Relaxed surfaces of Fe5Si3 (P63/mcm)

Miller indices refer to the conventional cell with roughly a = 6.7 Å, c = 4.7 Å. A slab's termination, or an adsorbate's site, needn't be the most stable one. Unless it was free, the lattice is the bulk crystal's, which may come from another functional.

A (0001) slab with C added as an adsorbate (CFe40Si24, net moment 4.4 μB), relaxed in RPBE with the first 46 atoms held:
65
Lattice="6.8027 0 0 0 11.6239 0 0 0 23.5954" pbc="T T F"
Fe 0.005 3.889 5.898
Fe 3.407 9.701 5.898
Si 2.761 0.054 6.91
Si 5.387 2.328 6.894
Si 2.066 3.467 6.897
Si 6.162 5.866 6.91
Si 1.985 8.14 6.894
Si 5.467 9.279 6.897
Fe 5.216 0.002 7.276
Fe 0.745 1.276 7.299
Fe 4.205 4.545 7.259
Fe 1.815 5.814 7.276
Fe 4.146 7.088 7.299
Fe 0.803 10.357 7.259
Fe 3.38 1.953 8.021
Fe 6.781 7.765 8.021
Fe 6.797 3.864 8.185
Fe 3.396 9.676 8.185
Fe 1.678 0.006 9.402
Si 4.079 0 9.39
Fe 5.978 1.405 9.389
Si 1.366 2.326 9.404
Si 4.765 3.485 9.377
Fe 2.595 4.398 9.368
Si 0.677 5.812 9.39
Fe 5.079 5.818 9.402
Fe 2.577 7.217 9.389
Si 4.768 8.138 9.404
Si 1.364 9.297 9.377
Fe 5.997 10.21 9.368
Fe 3.41 1.948 10.499
Fe 0.008 7.76 10.499
Fe 6.795 3.864 10.597
Fe 3.393 9.675 10.597
Si 2.724 0 11.705
Fe 0.806 1.414 11.727
Si 5.439 2.327 11.718
Si 2.035 3.486 11.691
Fe 4.226 4.407 11.706
Fe 1.724 5.806 11.693
Si 6.125 5.812 11.705
Fe 4.208 7.226 11.727
Si 2.038 8.139 11.718
Si 5.436 9.298 11.691
Fe 0.824 10.219 11.706
Fe 5.125 11.618 11.693
Fe 3.341 1.967 12.91
Fe 0.02 7.771 12.914
Fe 6.788 3.843 13.091
Fe 3.503 9.64 13.06
Fe 2.6 4.545 13.789
Fe 5 5.847 13.823
Fe 2.646 7.04 13.826
Fe 6.191 10.465 13.835
Fe 5.753 1.528 13.89
Fe 1.844 11.498 13.887
Si 4.11 11.59 14.144
Si 1.257 2.24 14.205
Si 0.626 5.767 14.192
Si 4.788 8.184 14.222
Si 1.499 9.236 14.156
Si 4.73 3.584 14.282
C 0.279 0.507 14.396
Fe 3.327 1.939 15.186
Fe 0.037 7.747 15.204

A (0001) slab with C added as an adsorbate (CFe40Si24, net moment 3.4 μB), relaxed in RPBE with the first 46 atoms held:
65
Lattice="6.8027 0 0 0 11.6239 0 0 0 23.5954" pbc="T T F"
Fe 0.005 3.889 5.898
Fe 3.407 9.701 5.898
Si 2.761 0.054 6.91
Si 5.387 2.328 6.894
Si 2.066 3.467 6.897
Si 6.162 5.866 6.91
Si 1.985 8.14 6.894
Si 5.467 9.279 6.897
Fe 5.216 0.002 7.276
Fe 0.745 1.276 7.299
Fe 4.205 4.545 7.259
Fe 1.815 5.814 7.276
Fe 4.146 7.088 7.299
Fe 0.803 10.357 7.259
Fe 3.38 1.953 8.021
Fe 6.781 7.765 8.021
Fe 6.797 3.864 8.185
Fe 3.396 9.676 8.185
Fe 1.678 0.006 9.402
Si 4.079 0 9.39
Fe 5.978 1.405 9.389
Si 1.366 2.326 9.404
Si 4.765 3.485 9.377
Fe 2.595 4.398 9.368
Si 0.677 5.812 9.39
Fe 5.079 5.818 9.402
Fe 2.577 7.217 9.389
Si 4.768 8.138 9.404
Si 1.364 9.297 9.377
Fe 5.997 10.21 9.368
Fe 3.41 1.948 10.499
Fe 0.008 7.76 10.499
Fe 6.795 3.864 10.597
Fe 3.393 9.675 10.597
Si 2.724 0 11.705
Fe 0.806 1.414 11.727
Si 5.439 2.327 11.718
Si 2.035 3.486 11.691
Fe 4.226 4.407 11.706
Fe 1.724 5.806 11.693
Si 6.125 5.812 11.705
Fe 4.208 7.226 11.727
Si 2.038 8.139 11.718
Si 5.436 9.298 11.691
Fe 0.824 10.219 11.706
Fe 5.125 11.618 11.693
C 3.374 5.796 12.832
Fe 3.397 1.945 12.906
Fe 6.793 7.763 12.918
Fe 6.801 3.858 13.08
Fe 3.423 9.673 13.077
Fe 1.57 0 13.812
Fe 5.979 1.277 13.845
Fe 2.592 4.383 13.821
Fe 5.007 5.826 13.814
Fe 2.569 7.171 13.849
Fe 6.046 10.35 13.8
Si 1.303 2.335 14.222
Si 4.799 3.491 14.221
Si 0.659 5.762 14.205
Si 1.405 9.304 14.216
Si 4.035 11.574 14.184
Si 4.735 8.166 14.253
Fe 3.381 1.919 15.203
Fe 0.003 7.74 15.199

A (0001) slab with FeSi3 beyond the crystal's formula (Fe46Si30), relaxed in r2SCAN:
76
Lattice="6.7972 0 0 0 11.5052 0 0 0 23.4816" pbc="T T F"
Si 2.767 0 7.117
Si 5.411 2.282 7.117
Si 2.012 3.47 7.117
Si 6.165 5.753 7.117
Si 2.012 8.035 7.117
Si 5.411 9.223 7.117
Fe 5.186 0 7.362
Fe 0.758 1.22 7.396
Fe 4.156 4.533 7.396
Fe 1.788 5.753 7.362
Fe 4.156 6.972 7.396
Fe 0.758 10.285 7.396
Fe 3.371 1.946 8.106
Fe 6.77 3.806 8.106
Fe 6.77 7.699 8.106
Fe 3.371 9.559 8.106
Si 1.387 2.321 9.446
Si 4.786 3.432 9.446
Si 4.786 8.073 9.446
Si 1.387 9.185 9.446
Fe 1.693 0 9.459
Si 4.061 0 9.451
Fe 6.005 1.353 9.456
Fe 2.606 4.4 9.456
Si 0.663 5.753 9.451
Fe 5.092 5.753 9.459
Fe 2.606 7.105 9.456
Fe 6.005 10.152 9.456
Fe 3.407 1.937 10.555
Fe 0.008 3.816 10.555
Fe 0.008 7.689 10.555
Fe 3.407 9.568 10.555
Si 2.711 0 11.741
Fe 5.109 0 11.741
Fe 0.806 1.354 11.741
Si 5.446 2.281 11.741
Si 2.047 3.472 11.741
Fe 4.205 4.398 11.741
Fe 1.711 5.753 11.741
Si 6.11 5.753 11.741
Fe 4.205 7.107 11.741
Si 2.047 8.033 11.741
Si 5.446 9.225 11.741
Fe 0.806 10.151 11.741
Fe 3.407 1.937 12.926
Fe 0.008 3.816 12.926
Fe 0.008 7.689 12.926
Fe 3.407 9.568 12.926
Fe 1.693 0 14.022
Si 4.061 0 14.031
Fe 6.005 1.353 14.025
Si 1.387 2.321 14.035
Si 4.786 3.432 14.035
Fe 2.606 4.4 14.025
Si 0.663 5.753 14.031
Fe 5.092 5.753 14.022
Fe 2.606 7.105 14.025
Si 4.786 8.073 14.035
Si 1.387 9.185 14.035
Fe 6.005 10.152 14.025
Fe 3.371 1.946 15.375
Fe 6.77 3.806 15.375
Fe 6.77 7.699 15.375
Fe 3.371 9.559 15.375
Fe 5.186 0 16.12
Fe 0.758 1.22 16.086
Fe 4.156 4.533 16.086
Fe 1.788 5.753 16.12
Fe 4.156 6.972 16.086
Fe 0.758 10.285 16.086
Si 2.767 0 16.365
Si 5.411 2.282 16.365
Si 2.012 3.47 16.365
Si 6.165 5.753 16.365
Si 2.012 8.035 16.365
Si 5.411 9.223 16.365

A (0001) slab with Fe2Si8 beyond the crystal's formula (Fe92Si62, net moment 1.9 μB), relaxed in r2SCAN:
154
Lattice="11.5052 0 0 0 13.5944 0 0 0 28.1523" pbc="T T F"
Si 6.362 9.886 7.87
Si 9.229 5.448 9.441
Si 5.77 6.185 9.428
Si 8.034 8.872 9.435
Si 2.319 12.243 9.445
Si 9.256 12.261 9.398
Si 3.498 2.023 9.453
Si 8.062 2.075 9.451
Si 0.038 2.798 9.453
Si 2.294 5.433 9.456
Si 3.474 8.79 9.49
Si 0.031 9.603 9.459
Si 5.837 13.006 9.5
Fe 5.739 8.506 9.592
Fe 7.182 11.131 9.595
Fe 1.281 0.803 9.715
Fe 5.782 1.828 9.696
Fe 4.58 4.157 9.745
Fe 7.02 4.218 9.722
Fe 0.01 5.228 9.695
Fe 1.226 7.578 9.742
Fe 10.298 7.592 9.716
Fe 0.029 12.02 9.693
Fe 10.349 0.776 9.75
Fe 4.727 10.883 9.78
Fe 1.981 3.394 10.443
Fe 9.6 3.414 10.44
Fe 7.722 6.819 10.448
Fe 2 10.203 10.426
Fe 3.862 13.574 10.436
Fe 7.764 0.058 10.466
Fe 3.816 6.764 10.459
Fe 9.583 10.204 10.451
Si 5.793 0.695 11.79
Si 2.355 1.407 11.782
Si 9.226 1.427 11.788
Fe 0.038 1.727 11.795
Fe 4.429 2.621 11.797
Fe 7.139 2.649 11.789
Si 0.034 4.094 11.784
Si 3.463 4.798 11.789
Si 8.103 4.827 11.782
Fe 5.781 5.121 11.799
Fe 1.389 6.024 11.801
Fe 10.182 6.04 11.786
Si 5.768 7.503 11.758
Si 2.332 8.201 11.792
Si 9.202 8.221 11.787
Fe 0.02 8.527 11.797
Fe 4.394 9.404 11.827
Fe 7.096 9.456 11.76
Si 0.026 10.888 11.782
Si 3.473 11.59 11.772
Si 8.092 11.616 11.755
Fe 5.78 11.916 11.812
Fe 1.392 12.821 11.775
Fe 10.188 12.835 11.79
Fe 3.848 0.024 12.89
Fe 7.729 0.041 12.895
Fe 1.966 3.426 12.893
Fe 9.598 3.445 12.891
Fe 3.839 6.824 12.897
Fe 7.704 6.848 12.89
Fe 1.954 10.232 12.889
Fe 9.584 10.238 12.887
Fe 1.387 0.828 14.076
Fe 10.185 0.836 14.076
Fe 5.784 1.746 14.076
Si 3.504 2.066 14.076
Si 8.065 2.083 14.076
Si 0.03 2.74 14.076
Fe 4.428 4.229 14.076
Fe 7.139 4.243 14.076
Fe 0.026 5.143 14.076
Si 2.305 5.464 14.076
Si 9.251 5.484 14.076
Si 5.776 6.147 14.076
Fe 1.363 7.624 14.076
Fe 10.162 7.641 14.076
Fe 5.77 8.555 14.076
Si 3.484 8.867 14.076
Si 8.047 8.883 14.076
Si 0.017 9.542 14.076
Fe 4.434 11.022 14.076
Fe 7.124 11.025 14.076
Fe 0.022 11.934 14.076
Si 2.309 12.263 14.076
Si 9.249 12.27 14.076
Si 5.788 12.939 14.076
Fe 3.848 0.024 15.263
Fe 7.729 0.041 15.257
Fe 1.966 3.426 15.26
Fe 9.598 3.445 15.261
Fe 3.839 6.824 15.256
Fe 7.704 6.848 15.262
Fe 1.954 10.232 15.263
Fe 9.584 10.238 15.265
Fe 4.394 9.404 16.325
Fe 5.78 11.916 16.34
Si 5.793 0.695 16.362
Si 2.355 1.407 16.37
Si 9.226 1.427 16.364
Fe 0.038 1.727 16.357
Fe 4.429 2.621 16.355
Fe 7.139 2.649 16.363
Si 0.034 4.094 16.369
Si 3.463 4.798 16.364
Si 8.103 4.827 16.371
Fe 5.781 5.121 16.353
Fe 1.389 6.024 16.351
Fe 10.182 6.04 16.367
Si 5.768 7.503 16.394
Si 2.332 8.201 16.36
Si 9.202 8.221 16.365
Fe 0.02 8.527 16.355
Fe 7.096 9.456 16.392
Si 0.026 10.888 16.371
Si 3.473 11.59 16.38
Si 8.092 11.616 16.397
Fe 1.392 12.821 16.377
Fe 10.188 12.835 16.362
Fe 7.764 0.058 17.686
Fe 1.981 3.394 17.709
Fe 9.6 3.414 17.712
Fe 3.816 6.764 17.693
Fe 7.722 6.819 17.704
Fe 2 10.203 17.726
Fe 9.583 10.204 17.702
Fe 3.862 13.574 17.716
Fe 1.281 0.803 18.438
Fe 10.349 0.776 18.402
Fe 4.58 4.157 18.408
Fe 7.02 4.218 18.43
Fe 1.226 7.578 18.411
Fe 10.298 7.592 18.436
Fe 4.727 10.883 18.372
Fe 5.782 1.828 18.457
Fe 0.01 5.228 18.457
Fe 0.029 12.02 18.459
Fe 5.739 8.506 18.56
Fe 7.182 11.131 18.557
Si 3.498 2.023 18.699
Si 8.062 2.075 18.702
Si 0.038 2.798 18.699
Si 2.294 5.433 18.696
Si 9.229 5.448 18.712
Si 5.77 6.185 18.725
Si 3.474 8.79 18.663
Si 8.034 8.872 18.718
Si 0.031 9.603 18.694
Si 2.319 12.243 18.707
Si 5.837 13.006 18.652
Si 9.256 12.261 18.754
Si 6.362 9.886 20.283

A (0001) slab with Fe3Si11 beyond the crystal's formula (Fe88Si62, net moment 14.8 μB), relaxed in r2SCAN:
150
Lattice="6.7972 0 0 0 23.0104 0 0 0 28.1523" pbc="T T F"
Si 0.643 17.218 9.449
Si 1.423 2.301 9.49
Si 4.725 3.524 9.527
Si 4.725 7.902 9.527
Si 1.424 9.124 9.49
Si 4.062 11.465 9.471
Si 1.378 13.719 9.461
Si 4.792 14.927 9.455
Si 4.791 19.507 9.455
Si 1.378 20.716 9.461
Si 4.062 22.971 9.47
Si 0.891 5.713 9.643
Fe 5.337 5.713 9.561
Fe 1.634 0.003 9.67
Fe 1.634 11.422 9.669
Fe 6.029 12.721 9.711
Fe 2.655 16.002 9.736
Fe 5.012 17.217 9.696
Fe 2.652 18.438 9.735
Fe 6.03 21.716 9.712
Fe 6.122 1.128 9.754
Fe 6.124 10.299 9.755
Si 3.224 5.713 10.108
Fe 3.455 1.908 10.43
Fe 3.456 9.517 10.43
Fe 3.418 13.407 10.439
Fe 0.036 15.276 10.441
Fe 0.035 19.16 10.441
Fe 3.418 21.03 10.439
Fe 0.016 3.753 10.468
Fe 0.016 7.673 10.468
Si 2.063 3.43 11.681
Si 2.064 7.995 11.681
Fe 0.822 1.335 11.817
Si 5.433 2.276 11.787
Fe 4.227 4.33 11.819
Si 6.146 5.713 11.759
Fe 4.228 7.096 11.819
Si 5.433 9.149 11.787
Fe 0.822 10.09 11.817
Si 2.739 11.46 11.787
Fe 5.108 11.458 11.806
Fe 0.788 12.808 11.79
Si 5.412 13.781 11.78
Si 2.014 14.893 11.782
Fe 4.196 15.862 11.792
Fe 1.709 17.218 11.798
Si 6.139 17.218 11.786
Fe 4.195 18.574 11.791
Si 2.013 19.543 11.782
Si 5.412 20.655 11.78
Fe 0.787 21.628 11.79
Si 2.739 22.976 11.787
Fe 5.108 22.978 11.806
Fe 1.758 5.713 11.894
Fe 3.404 1.909 12.89
Fe 0.02 3.778 12.898
Fe 0.02 7.647 12.898
Fe 3.404 9.517 12.891
Fe 3.391 13.399 12.892
Fe 6.791 15.277 12.891
Fe 6.791 19.159 12.891
Fe 3.39 21.037 12.892
Fe 6.017 1.311 14.076
Si 1.381 2.258 14.076
Si 4.771 3.43 14.076
Fe 2.609 4.361 14.076
Si 0.676 5.713 14.076
Fe 5.041 5.713 14.076
Fe 2.609 7.065 14.076
Si 4.771 7.996 14.076
Si 1.381 9.167 14.076
Fe 6.017 10.115 14.076
Fe 1.691 11.457 14.076
Si 4.089 11.457 14.076
Fe 5.994 12.811 14.076
Si 1.353 13.74 14.076
Si 4.752 14.937 14.076
Fe 2.593 15.862 14.076
Si 0.688 17.218 14.076
Fe 5.086 17.218 14.076
Fe 2.593 18.574 14.076
Si 4.752 19.499 14.076
Si 1.352 20.696 14.076
Fe 5.993 21.624 14.076
Fe 1.691 22.979 14.076
Si 4.089 22.979 14.076
Fe 3.404 1.909 15.262
Fe 0.02 3.778 15.254
Fe 0.02 7.647 15.254
Fe 3.404 9.517 15.262
Fe 3.391 13.399 15.26
Fe 6.791 15.277 15.261
Fe 6.791 19.159 15.261
Fe 3.39 21.037 15.26
Fe 0.822 1.335 16.335
Fe 4.227 4.33 16.333
Fe 1.758 5.713 16.259
Fe 4.228 7.096 16.334
Fe 0.822 10.09 16.335
Fe 5.108 11.458 16.346
Fe 5.108 22.978 16.346
Si 5.433 2.276 16.366
Si 6.146 5.713 16.393
Si 5.433 9.149 16.366
Si 2.739 11.46 16.366
Fe 0.788 12.808 16.362
Si 5.412 13.781 16.372
Si 2.014 14.893 16.371
Fe 4.196 15.862 16.361
Fe 1.709 17.218 16.355
Si 6.139 17.218 16.366
Fe 4.195 18.574 16.361
Si 2.013 19.543 16.37
Si 5.412 20.655 16.372
Fe 0.787 21.628 16.363
Si 2.739 22.976 16.366
Si 2.063 3.43 16.471
Si 2.064 7.995 16.471
Fe 3.455 1.908 17.723
Fe 0.016 3.753 17.684
Fe 0.016 7.673 17.684
Fe 3.456 9.517 17.723
Fe 3.418 13.407 17.713
Fe 0.036 15.276 17.711
Fe 0.035 19.16 17.711
Fe 3.418 21.03 17.713
Si 3.224 5.713 18.044
Fe 6.122 1.128 18.398
Fe 6.124 10.299 18.398
Fe 6.029 12.721 18.442
Fe 2.655 16.002 18.416
Fe 2.652 18.438 18.417
Fe 6.03 21.716 18.441
Fe 1.634 0.003 18.483
Si 0.891 5.713 18.509
Fe 1.634 11.422 18.483
Fe 5.012 17.217 18.456
Si 4.725 3.524 18.625
Fe 5.337 5.713 18.591
Si 4.725 7.902 18.626
Si 1.423 2.301 18.663
Si 1.424 9.124 18.663
Si 4.062 11.465 18.681
Si 1.378 13.719 18.691
Si 4.792 14.927 18.698
Si 0.643 17.218 18.703
Si 4.791 19.507 18.697
Si 1.378 20.716 18.691
Si 4.062 22.971 18.682

A (0001) slab with FeSi11 beyond the crystal's formula (Fe86Si62, net moment 16.5 μB), relaxed in r2SCAN:
148
Lattice="6.7972 0 0 0 23.0104 0 0 0 28.1523" pbc="T T F"
Si 1.42 2.326 9.496
Si 1.421 9.098 9.497
Si 4.055 11.446 9.467
Si 1.379 13.704 9.465
Si 4.796 14.923 9.457
Si 0.649 17.218 9.451
Si 4.795 19.51 9.458
Si 1.379 20.729 9.464
Si 4.056 22.99 9.466
Si 4.664 3.652 9.598
Si 1.011 5.712 9.65
Si 4.664 7.772 9.598
Fe 1.623 0.022 9.677
Fe 6.099 1.177 9.746
Fe 6.101 10.25 9.747
Fe 1.624 11.402 9.677
Fe 6.031 12.692 9.721
Fe 2.661 16.001 9.736
Fe 5.022 17.217 9.69
Fe 2.658 18.437 9.734
Fe 6.033 21.746 9.723
Si 3.429 5.712 9.958
Fe 3.423 13.398 10.435
Fe 0.041 15.27 10.438
Fe 0.04 19.166 10.438
Fe 3.424 21.037 10.435
Fe 3.458 1.916 10.452
Fe 6.795 3.802 10.455
Fe 6.795 7.623 10.455
Fe 3.459 9.509 10.452
Si 2.065 3.423 11.682
Si 6.155 5.712 11.704
Si 2.065 8.001 11.682
Fe 0.81 1.322 11.81
Si 5.429 2.283 11.797
Fe 4.234 4.373 11.845
Fe 4.234 7.052 11.845
Si 5.429 9.142 11.796
Fe 0.811 10.103 11.811
Si 2.744 11.459 11.784
Fe 5.112 11.459 11.805
Fe 0.795 12.811 11.796
Si 5.417 13.779 11.78
Si 2.019 14.891 11.781
Fe 4.2 15.86 11.79
Fe 1.712 17.217 11.798
Si 6.142 17.217 11.784
Fe 4.199 18.575 11.79
Si 2.019 19.544 11.781
Si 5.417 20.656 11.78
Fe 0.795 21.624 11.796
Si 2.744 22.977 11.784
Fe 5.111 22.977 11.805
Fe 1.833 5.712 11.884
Fe 3.404 1.909 12.895
Fe 0.031 3.785 12.889
Fe 0.031 7.64 12.888
Fe 3.404 9.515 12.895
Fe 3.396 13.396 12.892
Fe 6.796 15.277 12.891
Fe 6.796 19.158 12.891
Fe 3.396 21.039 12.892
Fe 6.017 1.322 14.076
Si 1.38 2.257 14.076
Si 4.785 3.426 14.076
Fe 2.619 4.369 14.076
Si 0.687 5.712 14.076
Fe 5.076 5.712 14.076
Fe 2.619 7.056 14.076
Si 4.786 7.999 14.076
Si 1.381 9.167 14.076
Fe 6.017 10.102 14.076
Fe 1.693 11.459 14.076
Si 4.096 11.455 14.076
Fe 5.999 12.81 14.076
Si 1.358 13.742 14.076
Si 4.758 14.935 14.076
Fe 2.6 15.862 14.076
Si 0.691 17.217 14.076
Fe 5.088 17.217 14.076
Fe 2.6 18.572 14.076
Si 4.758 19.5 14.076
Si 1.358 20.693 14.076
Fe 5.999 21.625 14.076
Fe 1.693 22.976 14.076
Si 4.096 22.98 14.076
Fe 3.404 1.909 15.258
Fe 0.031 3.785 15.264
Fe 0.031 7.64 15.264
Fe 3.404 9.515 15.257
Fe 3.396 13.396 15.26
Fe 6.796 15.277 15.262
Fe 6.796 19.158 15.262
Fe 3.396 21.039 15.26
Fe 0.81 1.322 16.342
Fe 4.234 4.373 16.307
Fe 1.833 5.712 16.268
Fe 4.234 7.052 16.307
Fe 0.811 10.103 16.342
Fe 5.112 11.459 16.348
Fe 5.111 22.977 16.348
Si 5.429 2.283 16.356
Si 6.155 5.712 16.448
Si 5.429 9.142 16.356
Si 2.744 11.459 16.368
Fe 0.795 12.811 16.356
Si 5.417 13.779 16.372
Si 2.019 14.891 16.371
Fe 4.2 15.86 16.362
Fe 1.712 17.217 16.354
Si 6.142 17.217 16.368
Fe 4.199 18.575 16.362
Si 2.019 19.544 16.372
Si 5.417 20.656 16.372
Fe 0.795 21.624 16.356
Si 2.744 22.977 16.368
Si 2.065 3.423 16.47
Si 2.065 8.001 16.471
Fe 3.458 1.916 17.7
Fe 6.795 3.802 17.697
Fe 6.795 7.623 17.697
Fe 3.459 9.509 17.7
Fe 3.423 13.398 17.717
Fe 0.041 15.27 17.714
Fe 0.04 19.166 17.715
Fe 3.424 21.037 17.717
Si 3.429 5.712 18.194
Fe 6.099 1.177 18.407
Fe 6.101 10.25 18.406
Fe 6.031 12.692 18.431
Fe 2.661 16.001 18.417
Fe 2.658 18.437 18.418
Fe 6.033 21.746 18.429
Fe 1.623 0.022 18.476
Si 1.011 5.712 18.503
Fe 1.624 11.402 18.475
Fe 5.022 17.217 18.463
Si 4.664 3.652 18.554
Si 4.664 7.772 18.555
Si 1.42 2.326 18.656
Si 1.421 9.098 18.656
Si 4.055 11.446 18.686
Si 1.379 13.704 18.688
Si 4.796 14.923 18.695
Si 0.649 17.218 18.701
Si 4.795 19.51 18.694
Si 1.379 20.729 18.689
Si 4.056 22.99 18.686

A (0001) slab with Fe4Si6 beyond the crystal's formula (Fe94Si60, net moment 6.2 μB), relaxed in r2SCAN:
154
Lattice="11.5052 0 0 0 13.5944 0 0 0 25.817" pbc="T T F"
Fe 7.67 13.581 7.115
Si 8.101 2.044 8.122
Si 9.241 12.192 8.116
Si 5.701 12.966 8.192
Si 3.492 2.005 8.277
Si 11.479 2.756 8.287
Si 2.277 5.395 8.286
Si 9.217 5.428 8.281
Si 5.743 6.16 8.283
Si 3.468 8.803 8.304
Si 8.038 8.831 8.268
Si 0.009 9.568 8.3
Si 2.305 12.193 8.3
Fe 7.071 11.043 8.416
Fe 10.207 0.79 8.498
Fe 5.805 1.768 8.452
Fe 4.503 4.168 8.546
Fe 11.496 5.183 8.527
Fe 10.265 7.576 8.549
Fe 5.755 8.574 8.504
Fe 1.17 0.716 8.584
Fe 6.947 4.128 8.579
Fe 1.197 7.536 8.577
Fe 4.595 10.91 8.622
Fe 0 12.017 8.564
Fe 1.938 3.341 9.263
Fe 9.544 3.396 9.281
Fe 3.794 6.762 9.278
Fe 7.69 6.782 9.268
Fe 1.953 10.166 9.288
Fe 9.567 10.186 9.265
Fe 3.804 13.566 9.277
Fe 7.697 13.583 9.407
Si 5.757 0.66 10.605
Si 2.324 1.375 10.611
Si 9.197 1.401 10.616
Fe 0 1.689 10.621
Fe 4.413 2.597 10.595
Fe 7.106 2.612 10.6
Si 11.504 4.058 10.612
Si 3.432 4.772 10.61
Si 8.068 4.796 10.613
Fe 5.749 5.1 10.627
Fe 1.354 5.989 10.631
Fe 10.152 6.018 10.617
Si 5.743 7.467 10.607
Si 2.312 8.171 10.62
Si 9.172 8.199 10.604
Fe 11.5 8.491 10.627
Fe 7.072 9.436 10.572
Si 0.008 10.851 10.631
Si 3.439 11.575 10.626
Si 8.071 11.582 10.596
Fe 5.747 11.882 10.619
Fe 1.38 12.791 10.644
Fe 10.177 12.803 10.551
Fe 4.379 9.39 10.654
Fe 3.828 0.006 11.724
Fe 7.704 0.006 11.749
Fe 1.94 3.396 11.722
Fe 9.566 3.415 11.723
Fe 3.814 6.794 11.722
Fe 7.685 6.816 11.72
Fe 1.936 10.194 11.73
Fe 9.561 10.21 11.719
Fe 1.371 0.81 12.908
Fe 10.163 0.812 12.908
Fe 5.762 1.706 12.908
Si 3.486 2.044 12.908
Si 8.035 2.056 12.908
Si 0.003 2.711 12.908
Fe 4.409 4.201 12.908
Fe 7.109 4.213 12.908
Fe 0.001 5.111 12.908
Si 2.284 5.435 12.908
Si 9.223 5.454 12.908
Si 5.752 6.115 12.908
Fe 1.346 7.593 12.908
Fe 10.137 7.61 12.908
Fe 5.751 8.509 12.908
Si 3.467 8.829 12.908
Si 8.023 8.857 12.908
Si 11.499 9.506 12.908
Fe 4.403 10.996 12.908
Fe 7.118 11.013 12.908
Fe 0.007 11.91 12.908
Si 2.288 12.24 12.908
Si 9.244 12.246 12.908
Si 5.758 12.903 12.908
Fe 3.828 0.006 14.093
Fe 7.704 0.006 14.068
Fe 1.94 3.396 14.095
Fe 9.566 3.415 14.094
Fe 3.814 6.794 14.095
Fe 7.685 6.816 14.096
Fe 1.936 10.194 14.087
Fe 9.561 10.21 14.098
Si 5.757 0.66 15.212
Si 2.324 1.375 15.205
Si 9.197 1.401 15.201
Fe 0 1.689 15.196
Fe 4.413 2.597 15.222
Fe 7.106 2.612 15.217
Si 11.504 4.058 15.204
Si 3.432 4.772 15.207
Si 8.068 4.796 15.204
Fe 5.749 5.1 15.19
Fe 1.354 5.989 15.185
Fe 10.152 6.018 15.2
Si 5.743 7.467 15.21
Si 2.312 8.171 15.197
Si 9.172 8.199 15.213
Fe 11.5 8.491 15.19
Fe 4.379 9.39 15.163
Fe 7.072 9.436 15.245
Si 0.008 10.851 15.186
Si 3.439 11.575 15.191
Si 8.071 11.582 15.221
Fe 5.747 11.882 15.198
Fe 1.38 12.791 15.173
Fe 10.177 12.803 15.266
Fe 7.697 13.583 16.41
Fe 9.544 3.396 16.536
Fe 3.794 6.762 16.539
Fe 7.69 6.782 16.549
Fe 1.953 10.166 16.529
Fe 3.804 13.566 16.54
Fe 1.938 3.341 16.554
Fe 9.567 10.186 16.552
Fe 1.17 0.716 17.233
Fe 6.947 4.128 17.238
Fe 1.197 7.536 17.24
Fe 4.595 10.91 17.195
Fe 10.207 0.79 17.319
Fe 4.503 4.168 17.271
Fe 11.496 5.183 17.29
Fe 10.265 7.576 17.268
Fe 5.755 8.574 17.313
Fe 0 12.017 17.253
Fe 5.805 1.768 17.365
Fe 7.071 11.043 17.401
Si 3.492 2.005 17.54
Si 11.479 2.756 17.53
Si 2.277 5.395 17.531
Si 9.217 5.428 17.536
Si 5.743 6.16 17.534
Si 3.468 8.803 17.513
Si 8.038 8.831 17.549
Si 0.009 9.568 17.517
Si 2.305 12.193 17.517
Si 5.701 12.966 17.625
Si 8.101 2.044 17.695
Si 9.241 12.192 17.701
Fe 7.67 13.581 18.702
